Relaxed surfaces of AlTi2Ag2 (I4/mmm)

Miller indices refer to the conventional cell with roughly a = 2.9 Å, c = 20.4 Å. A slab's termination, or an adsorbate's site, needn't be the most stable one. Unless it was free, the lattice is the bulk crystal's, which may come from another functional.

A (001) slab (4 Ag, 2 Al and 4 Ti atoms), relaxed in r2SCAN:
10
Lattice="2.8729 0 0 0 2.8729 0 0 0 32.8654" pbc="T T F"
Ag 0 0 7.442
Ti 1.436 1.436 9.475
Al 0 0 11.366
Ti 1.436 1.436 13.307
Ag 0 0 15.382
Ag 1.436 1.436 17.484
Ti 0 0 19.558
Al 1.436 1.436 21.499
Ti 0 0 23.39
Ag 1.436 1.436 25.423
